Relaxed structures from a DFT study of MoOBr4 (P-1)

They can include metastable forms and reference structures, such as a clean host or a free molecule. Learned potentials proposed many of the starting structures, and made any amorphous part.

A crystal (MoOBr4), relaxed in rev-vdW-DF2:
{"group": "P-1", "cell": {"a": 6.59, "b": 7.165, "c": 7.493, "alpha": 74.96, "beta": 73.32, "gamma": 88.14}, "sites": [["Br", "2i", 0.1772, 0.8692, 0.3402], ["Br", "2i", 0.186, 0.8466, 0.8851], ["Br", "2i", 0.3432, 0.2998, 0.9445], ["Br", "2i", 0.3576, 0.277, 0.4838], ["Mo", "2i", 0.0754, 0.2758, 0.7795], ["O", "2i", 0.0029, 0.5046, 0.7348]]}
